Relaxed structures: LaF2I

One point defect at a time was put into LaF2I: F vacancy (6-fold site); I vacancy; La vacancy. The perfect cell has 32 atoms. Its lattice was held, and the atoms relaxed.

LaF2I (R-3m), relaxed in rVV10:
{"group": "R-3m", "cell": {"a": 4.25, "c": 34.531}, "sites": [["F", "6c", 0, 0, 0.1859], ["F", "6c", 0, 0, 0.4537], ["I", "6c", 0, 0, 0.285], ["La", "6c", 0, 0, 0.1153]]}

A neutral F vacancy (6-fold site) in LaF2I (R-3m), 32-atom cell, spin-polarized, relaxed in r2SCAN+D3(BJ):
{"group": "R3m", "cell": {"a": 8.428, "c": 34.687}, "sites": [["F", "3a", 0, 0, 0.3167], ["F", "3a", 0, 0, 0.6854], ["F", "3a", 0, 0, 0.9555], ["F", "9b", 0.0025, 0.5012, 0.9544], ["F", "9b", 0.003, 0.5015, 0.3136], ["F", "9b", 0.0064, 0.5032, 0.0442], ["F", "9b", 0.0231, 0.5115, 0.6861], ["I", "3a", 0, 0, 0.2172], ["I", "3a", 0, 0, 0.7825], ["I", "9b", 0.0047, 0.5023, 0.783], ["I", "9b", 0.1672, 0.3344, 0.5501], ["La", "3a", 0, 0, 0.3858], ["La", "3a", 0, 0, 0.6161], ["La", "9b", 0.0007, 0.5003, 0.6161], ["La", "9b", 0.1674, 0.3347, 0.7173]]}

A neutral F vacancy (6-fold site) in LaF2I (R-3m), 32-atom cell, spin-polarized, relaxed in rVV10:
{"group": "R3m", "cell": {"a": 8.5, "c": 34.531}, "sites": [["F", "3a", 0, 0, 0.1858], ["F", "3a", 0, 0, 0.4545], ["F", "3a", 0, 0, 0.817], ["F", "9b", 0.003, 0.5015, 0.4535], ["F", "9b", 0.0041, 0.502, 0.8132], ["F", "9b", 0.0073, 0.5037, 0.5448], ["F", "9b", 0.0283, 0.5141, 0.1865], ["I", "3a", 0, 0, 0.2844], ["I", "3a", 0, 0, 0.7156], ["I", "9b", 0.0057, 0.5028, 0.2848], ["I", "9b", 0.1672, 0.3344, 0.0483], ["La", "3a", 0, 0, 0.1153], ["La", "3a", 0, 0, 0.8871], ["La", "9b", 0.0007, 0.5004, 0.1155], ["La", "9b", 0.1669, 0.3337, 0.2179]]}

A neutral I vacancy in LaF2I (R-3m), 32-atom cell, spin-polarized, relaxed in r2SCAN+D3(BJ):
{"group": "R3m", "cell": {"a": 8.428, "c": 34.687}, "sites": [["F", "3a", 0, 0, 0.1858], ["F", "3a", 0, 0, 0.4552], ["F", "3a", 0, 0, 0.546], ["F", "3a", 0, 0, 0.8158], ["F", "9b", 0.0006, 0.5003, 0.5455], ["F", "9b", 0.0018, 0.5009, 0.186], ["F", "9b", 0.0021, 0.501, 0.4528], ["F", "9b", 0.004, 0.502, 0.8144], ["I", "3a", 0, 0, 0.2832], ["I", "9b", 0.0014, 0.5007, 0.2837], ["I", "9b", 0.1667, 0.3335, 0.0498], ["La", "3a", 0, 0, 0.1159], ["La", "3a", 0, 0, 0.8849], ["La", "9b", 0.1667, 0.3335, 0.2175], ["La", "9b", 0.1675, 0.335, 0.4496]]}

A neutral I vacancy in LaF2I (R-3m), 32-atom cell, spin-polarized, relaxed in rVV10:
{"group": "R3m", "cell": {"a": 8.5, "c": 34.531}, "sites": [["F", "3a", 0, 0, 0.1861], ["F", "3a", 0, 0, 0.4549], ["F", "3a", 0, 0, 0.5468], ["F", "3a", 0, 0, 0.815], ["F", "9b", 0.0006, 0.5003, 0.5464], ["F", "9b", 0.0015, 0.5008, 0.1863], ["F", "9b", 0.003, 0.5015, 0.4513], ["F", "9b", 0.0047, 0.5023, 0.8142], ["I", "3a", 0, 0, 0.285], ["I", "9b", 0.0018, 0.5009, 0.2855], ["I", "9b", 0.1671, 0.3343, 0.048], ["La", "3a", 0, 0, 0.1151], ["La", "3a", 0, 0, 0.8854], ["La", "9b", 0.1667, 0.3333, 0.2183], ["La", "9b", 0.167, 0.3339, 0.449]]}

A neutral La vacancy in LaF2I (R-3m), 32-atom cell, spin-polarized, relaxed in r2SCAN+D3(BJ):
{"group": "R3m", "cell": {"a": 8.428, "c": 34.687}, "sites": [["F", "3a", 0, 0, 0.1847], ["F", "3a", 0, 0, 0.4592], ["F", "3a", 0, 0, 0.5673], ["F", "3a", 0, 0, 0.7952], ["F", "9b", 0.0011, 0.5005, 0.4512], ["F", "9b", 0.0094, 0.5047, 0.8147], ["F", "9b", 0.0527, 0.5263, 0.1872], ["F", "9b", 0.1758, 0.3516, 0.8793], ["I", "3a", 0, 0, 0.2869], ["I", "3a", 0, 0, 0.6634], ["I", "9b", 0.1719, 0.3438, 0.0522], ["I", "9b", 0.1976, 0.3952, 0.6225], ["La", "3a", 0, 0, 0.1166], ["La", "9b", 0.0031, 0.5016, 0.1213], ["La", "9b", 0.0062, 0.5031, 0.8855]]}

A neutral La vacancy in LaF2I (R-3m), 32-atom cell, spin-polarized, relaxed in rVV10:
{"group": "R3m", "cell": {"a": 8.5, "c": 34.531}, "sites": [["F", "3a", 0, 0, 0.1844], ["F", "3a", 0, 0, 0.4581], ["F", "3a", 0, 0, 0.569], ["F", "3a", 0, 0, 0.7984], ["F", "9b", 0.0026, 0.5013, 0.449], ["F", "9b", 0.0107, 0.5053, 0.814], ["F", "9b", 0.0536, 0.5268, 0.1872], ["F", "9b", 0.1755, 0.351, 0.8799], ["I", "3a", 0, 0, 0.2884], ["I", "3a", 0, 0, 0.6713], ["I", "9b", 0.1725, 0.345, 0.0503], ["I", "9b", 0.1962, 0.3923, 0.6234], ["La", "3a", 0, 0, 0.1155], ["La", "9b", 0.0021, 0.5011, 0.1204], ["La", "9b", 0.0055, 0.5028, 0.8858]]}
